Relaxed structures from a DFT study of interstitial H near the interface of Si4O5N2 on Si(001)

They can include metastable forms and reference structures, such as a clean host or a free molecule. Learned potentials proposed many of the starting structures, and made any amorphous part.

A periodic cell (H7N22O54Si154, net moment 1 μB), relaxed in r2SCAN:
237
Lattice="11.5491 0 0 0 11.5491 0 -0.5436 -0.5228 28.8671" pbc="T T T"
O 10.909 7.294 0.162
O 3.302 11.326 0.314
O 0.394 11.352 0.291
Si 10.299 11.419 0.488
Si 2.195 3.557 0.648
Si 9.295 3.845 0.568
O 5.147 6.024 0.586
Si 4.57 7.536 0.646
Si 4.945 11.252 0.615
Si 5.198 3.283 0.821
Si 9.463 7.45 1
Si 2.269 7.59 1.005
Si 1.845 11.353 1.11
Si 9.557 1.789 1.803
O 5.547 8.072 1.836
Si 5.468 5.237 2.031
Si 1.788 5.527 2.011
Si 9.547 9.583 1.951
Si 5.483 1.455 2.127
Si 1.834 1.827 2.224
Si 9.371 5.519 2.225
Si 5.529 9.665 2.278
Si 1.815 9.424 2.369
Si 7.579 1.722 3.254
Si 11.349 1.86 3.401
Si 7.383 5.607 3.412
Si 11.398 5.561 3.418
Si 7.611 9.656 3.381
Si 3.643 5.562 3.497
Si 11.334 9.458 3.504
Si 3.693 1.724 3.621
Si 3.683 9.569 3.732
Si 7.488 3.65 4.725
Si 7.49 7.614 4.695
Si 7.576 -0.062 4.81
Si 11.372 3.704 4.848
Si 11.349 7.501 4.802
Si 11.358 11.451 4.774
Si 3.691 3.687 4.905
Si 3.692 7.515 4.866
Si 3.635 11.45 5.045
Si 9.407 3.701 6.15
Si 9.399 7.536 6.124
Si 1.66 -0.109 6.247
Si 9.471 -0.1 6.182
Si 1.739 3.685 6.227
Si 5.635 3.674 6.206
Si 1.728 7.537 6.178
Si 5.634 7.56 6.177
Si 5.651 11.432 6.215
Si 5.64 5.628 7.543
Si 9.408 5.63 7.523
Si 1.701 9.479 7.527
Si 5.611 9.487 7.543
Si 9.436 9.485 7.494
Si 1.716 1.786 7.606
Si 5.618 1.773 7.588
Si 9.447 1.798 7.563
Si 1.736 5.631 7.568
Si 3.672 1.762 8.916
Si 7.529 1.768 8.938
Si 3.69 5.64 8.907
Si 7.527 5.627 8.937
Si 11.34 5.634 8.907
Si 3.642 9.503 8.861
Si 7.535 9.496 8.896
Si 11.345 9.491 8.889
Si 11.357 1.786 8.953
Si 3.65 7.605 10.246
Si 11.355 7.589 10.249
Si -0.185 -0.158 10.301
Si 3.652 -0.161 10.275
Si 7.52 -0.153 10.31
Si -0.186 3.707 10.285
Si 3.68 3.688 10.256
Si 7.519 3.686 10.28
Si 7.525 7.584 10.256
Si 5.56 -0.155 11.65
Si 9.437 3.644 11.627
Si 1.76 3.683 11.623
Si 5.591 3.696 11.631
Si 1.723 7.57 11.628
Si 9.447 7.598 11.611
Si 5.583 7.67 11.588
Si 1.753 -0.166 11.673
Si 9.448 -0.152 11.678
Si 9.481 5.618 12.848
Si 5.545 5.718 12.841
Si 1.729 1.771 13.028
Si 5.569 1.757 13.011
Si 1.75 5.616 12.955
Si 9.421 9.484 13.05
Si 9.447 1.754 13.069
Si 1.771 9.468 13.066
Si 5.601 9.535 13.103
Si 7.518 5.775 14.052
Si -0.21 5.46 14.258
Si 3.696 5.76 14.285
Si 7.478 1.727 14.388
Si 3.653 1.916 14.374
Si -0.194 9.427 14.377
Si -0.166 1.723 14.451
Si 3.685 9.41 14.471
Si 7.54 9.619 14.507
Si 7.336 3.858 15.303
Si -0.121 7.387 15.54
Si 7.53 7.55 15.598
Si 3.612 3.892 15.681
Si -0.214 -0.235 15.795
Si -0.261 3.623 15.839
Si 3.731 7.507 15.902
Si 7.601 -0.025 16.047
Si 3.598 0.586 16.285
Si 9.073 3.863 16.772
Si 5.62 4.437 16.802
Si 9.493 7.092 16.783
Si 1.681 6.857 16.947
Si 1.714 4.365 17.044
Si 5.784 6.795 16.955
H 1.992 9.566 16.961
Si 1.717 11.025 17.037
H 3.371 1.753 17.24
Si 5.601 -0.02 17.36
N 9.301 5.436 17.417
Si 9.66 -0.048 17.47
O 8.322 2.792 17.835
O 5.352 10.086 18.176
O 6.014 3.92 18.347
O 1.36 7.689 18.326
N 9.783 7.635 18.423
O 10.223 1.112 18.518
N 5.766 1.291 18.539
O 1.996 3.684 18.52
O 6.291 6.964 18.513
O 9.477 10.227 18.46
Si 6.928 2.609 18.671
Si 9.716 6.008 18.956
Si 1.845 -0.108 19.351
Si 9.391 8.934 19.43
O 11.144 5.44 19.47
Si 4.43 9.911 19.532
N 3.569 -0.126 19.601
O 3.426 8.63 19.554
Si 1.824 8.315 19.738
Si 4.564 1.289 19.819
N 1.06 1.453 19.881
Si 7.146 7.057 19.891
Si 10.879 1.302 20.009
Si 1.94 3.006 19.998
N 7.802 8.663 20.012
N 8.494 5.918 20.127
N 1.212 9.935 20.107
O 7.411 2.382 20.193
N 3.494 2.501 20.567
O 7.56 -0.296 20.812
Si 0.457 5.667 20.835
O 1.383 7.061 20.76
O 10.365 9.014 20.779
O 5.418 9.697 20.793
O 10.629 -0.028 20.883
O 10.171 2.476 20.888
H 6.152 6.829 20.941
O 1.326 4.248 20.953
Si 7.019 9.746 21.066
Si -0.095 10.17 21.198
Si 7.053 1.189 21.268
N 5.37 1.139 21.389
Si 9.018 5.627 21.735
N 10.753 5.842 22.038
H 2.887 0.522 22.093
Si 3.873 1.608 22.086
O 8.637 4.134 22.223
Si 9.275 2.653 22.258
O 8.029 1.624 22.484
O 8.101 6.678 22.562
O 7.316 9.262 22.599
O 0.515 10.382 22.696
Si 7.231 7.808 23.314
O 5.642 7.422 23.365
O 10.213 2.443 23.55
O 3.927 2.055 23.655
Si 10.962 6.151 23.723
H 1.23 4.688 23.762
O 10.806 7.738 24.07
Si 1.007 10.893 24.181
H 7.074 4.375 24.337
N 0.863 5.453 24.314
O 3.227 8.091 24.334
O 2.52 -0.075 24.376
O 9.647 5.529 24.465
O 0.07 0.563 24.664
Si 4.707 7.511 24.683
Si 3.578 1.04 24.921
Si 10.492 1.676 24.942
N 7.837 7.747 24.918
N 0.878 9.482 25.134
N 7.107 4.95 25.168
Si 8.383 6.083 25.318
Si 10.905 8.752 25.34
O 4.919 0.278 25.417
O 4.597 6.027 25.371
O 9.789 9.917 25.42
Si 2.198 8.501 25.543
O 9.205 0.927 25.583
N 5.379 8.62 25.816
O 10.984 2.801 25.98
Si 1.349 5.548 25.968
Si 7.061 8.832 26.029
N 7.273 10.555 26.015
O 3.027 1.946 26.144
Si 5.73 5.144 26.164
O 1.811 7.077 26.215
Si 8.901 11.021 26.228
O 2.477 4.468 26.396
Si 5.935 -0.078 26.649
O 10.874 7.916 26.719
O 2.962 9.38 26.653
N 5.096 3.671 26.79
N 8.866 6.153 26.945
Si 3.402 3.286 27.015
N 0.006 5.261 27.015
Si 4.457 9.103 27.168
O 6.495 1.299 27.299
Si -0.397 3.623 27.353
O 6.289 6.036 27.413
Si 10.455 6.513 27.426
O 7.454 8.383 27.548
O 9.229 11.02 27.821
Si 6.081 2.754 27.922
Si 7.621 6.797 27.945
N 5.101 10.541 27.875
O 0.726 2.829 28.191
O 4.379 7.891 28.217
O 9.897 3.606 28.337
O 7.435 3.451 28.466
H 1.203 7.315 28.519
N 3.191 2.988 28.73

A periodic cell (H7N22O54Si154, net moment 1 μB), relaxed in r2SCAN:
237
Lattice="11.5491 0 0 0 11.5491 0 -0.5436 -0.5228 28.8671" pbc="T T T"
O 10.906 7.29 0.164
O 0.396 11.348 0.297
O 3.305 11.322 0.322
Si 10.302 11.413 0.498
Si 2.195 3.554 0.65
Si 9.294 3.841 0.569
O 5.148 6.021 0.589
Si 4.948 11.251 0.623
Si 4.572 7.533 0.65
Si 5.195 3.28 0.822
Si 9.463 7.446 1.004
Si 2.272 7.585 1.011
Si 1.847 11.349 1.117
Si 9.562 1.786 1.808
O 5.556 8.069 1.835
Si 5.471 5.232 2.033
Si 1.793 5.522 2.017
Si 9.553 9.577 1.96
Si 5.488 1.455 2.131
Si 1.839 1.824 2.228
Si 9.375 5.513 2.228
Si 5.537 9.661 2.282
Si 1.821 9.42 2.375
Si 7.586 1.717 3.259
Si 11.355 1.855 3.406
Si 7.388 5.601 3.416
Si 11.404 5.556 3.422
Si 7.618 9.65 3.387
Si 3.649 5.557 3.502
Si 11.341 9.452 3.51
Si 3.7 1.721 3.626
Si 3.692 9.563 3.736
Si 7.5 3.645 4.73
Si 7.501 7.607 4.701
Si 7.586 -0.068 4.816
Si 11.36 7.496 4.806
Si 11.367 11.445 4.779
Si 3.703 3.683 4.911
Si 11.383 3.699 4.853
Si 3.703 7.51 4.87
Si 3.646 11.445 5.048
Si 9.412 7.531 6.129
Si 9.482 -0.108 6.188
Si 1.75 3.68 6.231
Si 5.648 3.669 6.212
Si 9.42 3.697 6.156
Si 1.739 7.531 6.182
Si 5.646 7.554 6.182
Si 1.672 11.433 6.25
Si 5.663 11.425 6.219
Si 5.658 5.623 7.548
Si 9.429 5.627 7.529
Si 1.715 9.473 7.531
Si 5.625 9.48 7.549
Si 9.452 9.476 7.504
Si 1.73 1.779 7.609
Si 5.633 1.765 7.592
Si 9.462 1.792 7.566
Si 1.752 5.625 7.571
Si 3.687 1.753 8.918
Si 7.547 1.76 8.941
Si 3.706 5.632 8.908
Si 7.55 5.626 8.939
Si 11.361 5.631 8.918
Si 3.656 9.495 8.866
Si 7.548 9.488 8.906
Si 11.364 9.484 8.899
Si 11.372 1.779 8.955
Si 3.67 7.594 10.247
Si -0.165 -0.162 10.308
Si 3.67 -0.169 10.278
Si 7.539 -0.159 10.316
Si -0.166 3.698 10.289
Si 3.696 3.68 10.256
Si 7.542 3.684 10.273
Si -0.165 7.584 10.266
Si 7.549 7.576 10.27
Si 9.454 3.64 11.625
Si 1.78 3.667 11.627
Si 5.615 3.695 11.618
Si 1.756 7.56 11.647
Si 9.476 7.603 11.626
Si 5.6 7.652 11.592
Si 1.775 -0.172 11.681
Si 5.58 -0.16 11.653
Si 9.47 -0.157 11.684
Si 9.493 5.614 12.846
Si 5.544 5.699 12.849
Si 1.761 1.763 13.043
Si 5.592 1.768 12.997
Si 1.764 5.592 12.962
Si 9.468 1.753 13.068
Si 1.815 9.461 13.073
Si 5.641 9.512 13.087
Si 9.466 9.49 13.075
Si 7.525 5.775 14.041
Si -0.202 5.446 14.256
Si 3.697 5.687 14.315
Si 7.496 1.722 14.383
Si 3.698 1.85 14.396
Si -0.138 9.425 14.405
Si -0.148 1.709 14.453
Si 3.744 9.451 14.493
Si 7.569 9.62 14.51
Si 7.335 3.858 15.285
Si -0.116 7.37 15.541
Si 7.535 7.546 15.592
Si 3.808 -0.077 15.71
Si 3.614 3.812 15.746
Si -0.142 -0.232 15.824
Si -0.258 3.612 15.839
Si 3.731 7.49 15.885
Si 7.639 -0.022 16.059
Si 9.068 3.853 16.753
Si 5.625 4.445 16.795
Si 9.49 7.078 16.781
Si 5.779 6.798 16.945
Si 1.833 -0.123 17.041
Si 1.684 6.868 16.951
Si 1.704 4.358 17.07
Si 5.581 -0.046 17.294
H 2.093 1.394 17.265
H 2.255 9.962 17.336
N 9.293 5.421 17.419
Si 9.703 -0.046 17.481
O 8.297 2.752 17.779
O 5.326 10.106 18.185
O 6.035 3.946 18.343
O 1.349 7.761 18.293
N 5.638 1.333 18.422
N 9.768 7.627 18.422
O 10.235 1.119 18.542
O 6.277 6.963 18.506
O 9.487 10.228 18.468
Si 6.892 2.589 18.603
O 1.96 3.684 18.555
Si 9.699 6 18.956
Si 1.803 -0.064 19.432
Si 9.377 8.929 19.426
O 11.129 5.438 19.474
Si 4.403 9.928 19.536
N 3.531 -0.112 19.597
O 3.402 8.647 19.582
Si 1.796 8.347 19.727
Si 4.522 1.309 19.782
Si 7.128 7.052 19.885
N 1.024 1.482 19.989
Si 1.909 3.029 20.042
N 7.784 8.659 20.005
Si 10.845 1.313 20.052
O 7.389 2.308 20.108
N 8.477 5.915 20.128
N 1.175 9.96 20.113
N 3.473 2.512 20.571
O 1.35 7.087 20.737
O 7.552 -0.311 20.802
Si 0.434 5.689 20.839
O 10.343 9.009 20.783
O 5.398 9.708 20.792
O 10.583 -0.023 20.915
O 10.121 2.492 20.904
H 6.134 6.827 20.934
O 1.316 4.283 20.987
Si 7 9.737 21.06
Si 7.033 1.172 21.232
Si -0.134 10.175 21.211
N 5.353 1.137 21.335
Si 8.998 5.636 21.738
N 10.732 5.854 22.041
H 2.891 0.508 22.088
Si 3.871 1.598 22.071
O 8.599 4.149 22.233
Si 9.229 2.665 22.272
O 7.973 1.643 22.461
O 8.084 6.69 22.562
O 7.297 9.264 22.596
O 0.496 10.375 22.702
Si 7.215 7.814 23.319
O 5.627 7.425 23.369
O 3.942 2.039 23.641
O 10.157 2.443 23.566
H 1.233 4.71 23.75
Si 10.949 6.158 23.726
O 10.796 7.744 24.076
Si 0.992 10.896 24.182
H 7.063 4.385 24.335
N 0.852 5.459 24.313
O 3.216 8.096 24.34
O 2.505 -0.068 24.372
O 9.635 5.533 24.466
O 0.051 0.568 24.652
Si 4.695 7.514 24.69
Si 3.575 1.038 24.914
N 7.825 7.752 24.921
Si 10.474 1.677 24.95
N 0.868 9.489 25.142
N 7.097 4.956 25.168
Si 8.373 6.088 25.321
Si 10.896 8.757 25.347
O 4.908 0.27 25.42
O 4.587 6.03 25.377
O 9.78 9.92 25.427
Si 2.188 8.506 25.549
O 9.196 0.928 25.607
N 5.369 8.622 25.821
O 10.984 2.801 25.98
Si 1.342 5.551 25.968
Si 7.05 8.834 26.036
N 7.265 10.555 26.022
O 3.025 1.954 26.13
Si 5.722 5.148 26.167
O 1.801 7.08 26.218
Si 8.892 11.018 26.242
O 2.47 4.471 26.397
Si 5.926 -0.079 26.652
O 10.868 7.919 26.725
O 2.952 9.383 26.66
N 5.091 3.673 26.791
N 8.86 6.157 26.946
Si 3.398 3.288 27.012
N -0.001 5.261 27.013
Si 4.448 9.104 27.174
O 6.486 1.301 27.297
Si -0.4 3.623 27.353
O 6.284 6.037 27.417
Si 10.449 6.513 27.427
O 7.445 8.384 27.554
O 9.223 11.008 27.834
Si 6.077 2.755 27.924
N 5.097 10.541 27.88
Si 7.616 6.798 27.95
O 0.722 2.831 28.194
O 4.372 7.889 28.22
O 9.892 3.604 28.334
O 7.432 3.447 28.471
H 1.206 7.309 28.525
N 3.189 2.983 28.727

A periodic cell (H7N22O54Si154, charge +1), relaxed in r2SCAN:
237
Lattice="11.5491 0 0 0 11.5491 0 -0.5436 -0.5228 28.8671" pbc="T T T"
O 10.912 7.295 0.169
O 0.393 11.349 0.294
O 3.302 11.324 0.317
Si 10.299 11.419 0.488
Si 2.195 3.556 0.647
Si 9.296 3.846 0.567
O 5.146 6.022 0.586
Si 4.569 7.534 0.646
Si 4.944 11.251 0.616
Si 5.198 3.281 0.821
Si 9.465 7.448 1.002
Si 2.267 7.588 1.002
Si 1.844 11.35 1.11
Si 9.556 1.788 1.801
O 5.542 8.067 1.842
Si 9.545 9.582 1.95
Si 5.466 5.235 2.029
Si 1.785 5.526 2.009
Si 5.48 1.453 2.128
Si 1.832 1.825 2.223
Si 9.37 5.516 2.226
Si 5.526 9.662 2.277
Si 1.812 9.421 2.367
Si 7.576 1.718 3.249
Si 11.346 1.858 3.4
Si 7.379 5.606 3.407
Si 11.397 5.558 3.417
Si 7.609 9.653 3.377
Si 3.639 5.56 3.493
Si 11.331 9.455 3.501
Si 3.69 1.722 3.62
Si 3.679 9.566 3.729
Si 7.48 3.647 4.715
Si 7.486 7.611 4.691
Si 7.571 -0.066 4.805
Si 11.368 3.701 4.847
Si 11.344 7.498 4.799
Si 11.352 11.448 4.77
Si 3.687 3.685 4.9
Si 3.688 7.512 4.861
Si 3.63 11.447 5.041
Si 9.395 3.698 6.138
Si 9.393 7.53 6.12
Si 1.655 -0.113 6.241
Si 9.464 -0.106 6.177
Si 1.735 3.681 6.222
Si 5.631 3.671 6.2
Si 1.724 7.532 6.172
Si 5.629 7.555 6.171
Si 5.647 11.427 6.208
Si 9.432 1.797 7.549
Si 5.636 5.624 7.535
Si 9.394 5.623 7.515
Si 1.694 9.474 7.517
Si 5.607 9.481 7.536
Si 9.424 9.478 7.49
Si 1.712 1.781 7.6
Si 5.613 1.768 7.579
Si 1.732 5.627 7.563
Si 3.636 9.496 8.849
Si 3.669 1.759 8.909
Si 7.521 1.763 8.932
Si 11.342 1.797 8.93
Si 3.687 5.628 8.9
Si 7.517 5.625 8.934
Si 11.329 5.612 8.892
Si 7.523 9.489 8.899
Si 11.338 9.485 8.878
Si 3.654 7.598 10.23
Si 11.32 7.57 10.222
Si 3.657 -0.171 10.261
Si 7.505 -0.158 10.307
Si 11.326 -0.148 10.267
Si -0.187 3.698 10.289
Si 3.679 3.679 10.255
Si 7.513 3.683 10.268
Si 7.511 7.579 10.264
Si 1.73 -0.101 11.617
Si 9.427 3.644 11.612
Si 1.766 3.664 11.629
Si 5.592 3.687 11.623
Si 1.706 7.493 11.575
Si 5.567 7.643 11.603
Si 9.435 7.594 11.619
Si 5.55 -0.144 11.66
Si 9.434 -0.146 11.675
Si 9.471 5.609 12.844
Si 1.458 9.464 12.823
Si 5.537 5.69 12.854
Si 5.568 1.768 13.019
Si 1.743 5.583 12.975
Si 1.736 1.769 13.068
Si 9.439 1.764 13.054
Si 5.659 9.522 13.085
Si 9.399 9.492 13.053
H 2.672 9.382 13.887
Si 7.513 5.769 14.053
Si -0.226 5.432 14.255
Si 3.695 5.682 14.311
Si -0.191 1.716 14.444
Si 7.484 1.725 14.387
Si 3.679 1.826 14.431
Si -0.244 9.415 14.421
Si 7.556 9.627 14.541
Si 4.018 9.462 14.765
Si 7.339 3.853 15.301
Si -0.119 7.354 15.534
Si 7.542 7.541 15.601
Si -0.177 -0.228 15.81
Si 3.613 3.818 15.758
Si 3.766 -0.036 15.88
Si -0.263 3.614 15.851
Si 3.769 7.42 15.95
Si 7.636 -0.003 16.072
Si 9.074 3.859 16.771
Si 5.637 4.425 16.817
Si 9.497 7.084 16.796
H 1.727 1.649 17.03
Si 5.823 6.769 16.983
Si 1.677 6.889 16.961
Si 1.748 0.149 17.053
Si 1.705 4.369 17.085
Si 5.616 -0.024 17.36
N 9.298 5.43 17.426
Si 9.696 -0.041 17.493
O 8.316 2.764 17.806
O 1.36 7.864 18.246
O 5.376 10.113 18.221
O 6.048 3.949 18.367
N 9.781 7.635 18.428
O 10.266 1.118 18.533
N 5.677 1.347 18.471
O 6.307 6.959 18.533
O 9.478 10.231 18.467
Si 6.921 2.605 18.647
O 1.993 3.698 18.559
Si 9.713 6.005 18.967
Si 1.857 -0.057 19.397
Si 9.394 8.936 19.44
O 11.151 5.445 19.465
N 3.575 -0.103 19.627
O 3.422 8.667 19.559
Si 4.438 9.937 19.568
Si 1.813 8.377 19.711
Si 4.555 1.321 19.828
Si 7.154 7.055 19.919
Si 10.878 1.324 20.048
N 1.058 1.484 19.966
Si 1.936 3.036 20.048
N 7.807 8.663 20.029
O 7.418 2.329 20.148
N 8.499 5.916 20.14
N 1.198 9.991 20.084
N 3.497 2.526 20.59
O 1.37 7.098 20.69
O 7.562 -0.301 20.815
Si 0.454 5.699 20.833
O 10.382 9.025 20.775
O 5.42 9.699 20.826
O 10.604 -0.009 20.91
O 10.154 2.505 20.895
O 1.335 4.292 20.981
H 6.15 6.829 20.957
Si 7.025 9.743 21.089
Si -0.1 10.197 21.205
Si 7.061 1.183 21.267
N 5.379 1.159 21.377
Si 9.024 5.641 21.752
N 10.759 5.867 22.039
H 2.908 0.529 22.102
Si 3.888 1.618 22.103
O 8.632 4.151 22.237
Si 9.27 2.671 22.274
O 8.022 1.641 22.481
O 8.105 6.7 22.56
O 7.328 9.274 22.619
O 0.534 10.389 22.69
Si 7.235 7.817 23.332
O 5.647 7.431 23.369
O 10.211 2.449 23.557
O 3.949 2.06 23.668
Si 10.968 6.163 23.731
H 1.232 4.696 23.763
O 10.81 7.748 24.077
Si 1.014 10.899 24.184
H 7.08 4.374 24.341
N 0.867 5.461 24.317
O 3.231 8.095 24.336
O 2.525 -0.065 24.375
O 9.647 5.536 24.458
O 0.07 0.567 24.657
Si 4.71 7.514 24.688
Si 3.585 1.043 24.932
Si 10.494 1.679 24.948
N 7.842 7.748 24.93
N 0.883 9.489 25.135
N 7.111 4.951 25.17
Si 8.387 6.083 25.325
Si 10.909 8.761 25.349
O 4.922 0.277 25.425
O 4.601 6.027 25.369
O 9.793 9.924 25.423
Si 2.202 8.506 25.545
O 9.206 0.931 25.585
N 5.383 8.62 25.822
O 10.986 2.805 25.982
Si 1.354 5.554 25.972
Si 7.063 8.834 26.041
N 7.276 10.555 26.021
O 3.027 1.949 26.149
Si 5.733 5.145 26.165
O 1.812 7.083 26.218
Si 8.902 11.025 26.231
O 2.48 4.472 26.399
Si 5.939 -0.078 26.656
O 10.877 7.923 26.726
O 2.965 9.385 26.655
N 5.098 3.672 26.792
N 8.872 6.154 26.95
Si 3.404 3.29 27.017
N 0.01 5.265 27.017
Si 4.458 9.104 27.171
O 6.5 1.3 27.304
Si -0.394 3.627 27.355
O 6.291 6.037 27.414
Si 10.46 6.517 27.431
O 7.457 8.384 27.559
O 9.229 11.025 27.824
Si 6.084 2.755 27.923
Si 7.624 6.795 27.948
N 5.104 10.541 27.881
O 0.726 2.829 28.193
O 4.379 7.893 28.222
O 9.899 3.61 28.34
O 7.435 3.455 28.471
H 1.203 7.317 28.517
N 3.192 2.989 28.733

A periodic cell (H7N22O54Si154, charge +1), relaxed in r2SCAN:
237
Lattice="11.5491 0 0 0 11.5491 0 -0.5436 -0.5228 28.8671" pbc="T T T"
O 10.908 7.292 0.165
O 0.393 11.348 0.293
O 3.303 11.323 0.318
Si 10.299 11.418 0.489
Si 9.293 3.844 0.565
O 5.151 6.022 0.587
Si 4.57 7.532 0.647
Si 4.944 11.25 0.619
Si 2.193 3.557 0.653
Si 5.195 3.281 0.823
Si 9.462 7.446 1.001
Si 2.269 7.583 1.003
Si 1.844 11.348 1.11
Si 9.556 1.786 1.8
O 5.545 8.066 1.84
Si 9.547 9.579 1.949
Si 5.469 5.233 2.031
Si 1.786 5.524 2.015
Si 5.482 1.452 2.128
Si 1.834 1.822 2.224
Si 9.371 5.514 2.225
Si 5.529 9.66 2.279
Si 1.814 9.417 2.366
Si 7.58 1.714 3.25
Si 11.348 1.852 3.398
Si 7.384 5.601 3.411
Si 11.398 5.554 3.418
Si 7.612 9.649 3.377
Si 3.643 5.556 3.495
Si 11.334 9.45 3.499
Si 3.692 1.718 3.621
Si 3.682 9.562 3.729
Si 7.49 3.641 4.719
Si 7.492 7.607 4.692
Si 7.576 -0.071 4.806
Si 11.373 3.695 4.844
Si 11.349 7.495 4.798
Si 11.357 11.442 4.768
Si 3.692 3.68 4.902
Si 3.691 7.508 4.862
Si 3.634 11.442 5.042
Si 9.408 3.688 6.144
Si 9.4 7.527 6.12
Si 1.738 3.674 6.221
Si 5.638 3.663 6.2
Si 1.728 7.527 6.172
Si 5.634 7.55 6.17
Si 1.659 11.428 6.24
Si 5.652 11.419 6.208
Si 9.471 11.435 6.176
Si 5.643 5.617 7.533
Si 9.411 5.618 7.513
Si 1.7 9.467 7.52
Si 5.612 9.474 7.537
Si 9.437 9.473 7.493
Si 1.715 1.774 7.598
Si 5.62 1.759 7.579
Si 9.447 1.783 7.555
Si 1.736 5.62 7.559
Si 3.673 1.748 8.903
Si 7.531 1.751 8.929
Si 11.356 1.772 8.943
Si 3.691 5.62 8.892
Si 7.532 5.614 8.923
Si 11.341 5.618 8.899
Si 3.642 9.486 8.851
Si 7.533 9.483 8.894
Si 11.348 9.479 8.888
Si 3.679 3.67 10.245
Si 3.653 7.583 10.227
Si 7.541 7.565 10.248
Si 11.352 7.572 10.242
Si -0.187 -0.168 10.297
Si 3.653 -0.175 10.26
Si 7.521 -0.168 10.307
Si -0.189 3.69 10.274
Si 7.521 3.674 10.258
Si 5.553 -0.163 11.642
Si 9.431 3.64 11.607
Si 1.758 3.654 11.609
Si 5.597 3.676 11.608
Si 1.727 7.522 11.609
Si 5.59 7.619 11.563
Si 9.454 7.594 11.621
Si 1.76 -0.168 11.662
Si 9.449 -0.159 11.676
Si 9.475 5.604 12.839
Si 5.545 5.679 12.838
Si 1.736 5.572 12.95
Si 1.716 1.758 13.038
Si 5.58 1.754 13.002
Si 9.437 1.758 13.047
Si 1.735 9.438 13.014
Si 5.66 9.491 13.049
Si 9.435 9.489 13.065
Si 7.515 5.764 14.047
Si -0.222 5.426 14.251
Si 3.685 5.659 14.281
Si 3.699 9.131 14.309
Si -0.196 1.71 14.44
Si 7.482 1.728 14.384
Si 3.663 1.906 14.374
Si -0.172 9.399 14.4
Si 7.551 9.618 14.524
Si 7.334 3.853 15.304
H 3.887 10.415 15.286
Si -0.136 7.349 15.529
Si 7.533 7.542 15.589
Si -0.201 -0.247 15.792
Si -0.27 3.608 15.847
Si 3.605 3.84 15.767
Si 3.725 7.401 15.91
Si 3.714 0.263 16.011
Si 7.624 -0.006 16.059
Si 9.069 3.86 16.774
Si 5.636 4.441 16.819
Si 9.483 7.085 16.789
Si 5.805 6.791 16.96
Si 1.65 6.873 16.954
Si 1.661 0.202 17.094
H 1.567 1.699 17.084
Si 1.686 4.367 17.093
Si 5.626 0.014 17.376
N 9.288 5.432 17.423
Si 9.688 -0.037 17.493
O 8.316 2.775 17.825
O 1.363 7.864 18.235
O 5.34 10.136 18.19
O 6.047 3.97 18.371
N 9.771 7.639 18.421
O 10.267 1.119 18.536
N 5.686 1.367 18.5
O 6.289 6.987 18.514
O 9.472 10.237 18.468
O 1.988 3.693 18.565
Si 6.922 2.632 18.669
Si 9.702 6.011 18.962
Si 1.844 -0.041 19.422
Si 9.386 8.939 19.435
O 11.139 5.451 19.463
O 3.412 8.681 19.549
N 3.565 -0.085 19.627
Si 4.424 9.952 19.554
Si 1.805 8.383 19.702
Si 4.549 1.335 19.845
Si 7.138 7.068 19.903
N 1.047 1.494 19.994
N 7.797 8.674 20.021
Si 10.866 1.327 20.058
Si 1.927 3.046 20.062
N 8.483 5.926 20.132
N 1.19 9.997 20.085
O 7.407 2.358 20.174
N 3.489 2.537 20.604
O 1.359 7.108 20.683
O 7.554 -0.285 20.816
Si 0.442 5.71 20.831
O 10.374 9.023 20.77
O 5.416 9.716 20.802
O 10.593 -0.01 20.914
O 10.138 2.506 20.9
H 6.132 6.84 20.94
O 1.325 4.306 20.985
Si 7.018 9.756 21.081
Si -0.11 10.196 21.206
Si 7.052 1.196 21.281
N 5.37 1.166 21.392
Si 9.01 5.652 21.745
N 10.745 5.878 22.034
H 2.901 0.535 22.11
Si 3.879 1.626 22.118
O 8.621 4.161 22.234
Si 9.258 2.682 22.282
O 8.013 1.649 22.496
O 8.09 6.711 22.552
O 7.312 9.283 22.611
O 0.53 10.386 22.689
Si 7.223 7.826 23.328
O 5.636 7.439 23.366
O 10.201 2.463 23.563
O 3.937 2.067 23.681
Si 10.958 6.169 23.728
H 1.207 4.686 23.765
O 10.804 7.753 24.074
Si 1.006 10.9 24.184
H 7.07 4.381 24.337
N 0.858 5.463 24.311
O 3.223 8.101 24.336
O 2.517 -0.062 24.379
O 9.636 5.543 24.452
O 0.06 0.57 24.645
Si 4.702 7.519 24.688
Si 3.575 1.044 24.941
Si 10.489 1.683 24.949
N 7.833 7.755 24.925
N 0.875 9.493 25.137
N 7.102 4.957 25.166
Si 8.378 6.089 25.322
Si 10.902 8.764 25.349
O 4.914 0.277 25.428
O 4.593 6.032 25.369
O 9.787 9.927 25.422
Si 2.195 8.509 25.547
O 9.202 0.935 25.588
N 5.376 8.624 25.822
O 10.992 2.803 25.984
Si 1.346 5.554 25.968
Si 7.057 8.838 26.04
N 7.27 10.559 26.021
O 3.019 1.948 26.159
Si 5.725 5.149 26.164
O 1.804 7.083 26.213
Si 8.897 11.028 26.233
O 2.473 4.473 26.395
Si 5.934 -0.076 26.658
O 10.872 7.923 26.725
O 2.957 9.385 26.659
N 5.091 3.675 26.792
N 8.865 6.157 26.945
Si 3.398 3.293 27.021
N 0.003 5.265 27.014
Si 4.452 9.106 27.174
O 6.493 1.303 27.304
Si -0.397 3.627 27.356
O 6.286 6.04 27.412
Si 10.454 6.517 27.428
O 7.451 8.386 27.557
O 9.227 11.024 27.825
Si 6.078 2.758 27.924
Si 7.619 6.798 27.947
N 5.101 10.542 27.882
O 0.722 2.833 28.199
O 4.375 7.892 28.221
O 9.892 3.608 28.333
O 7.429 3.456 28.472
H 1.203 7.306 28.517
N 3.188 2.993 28.736
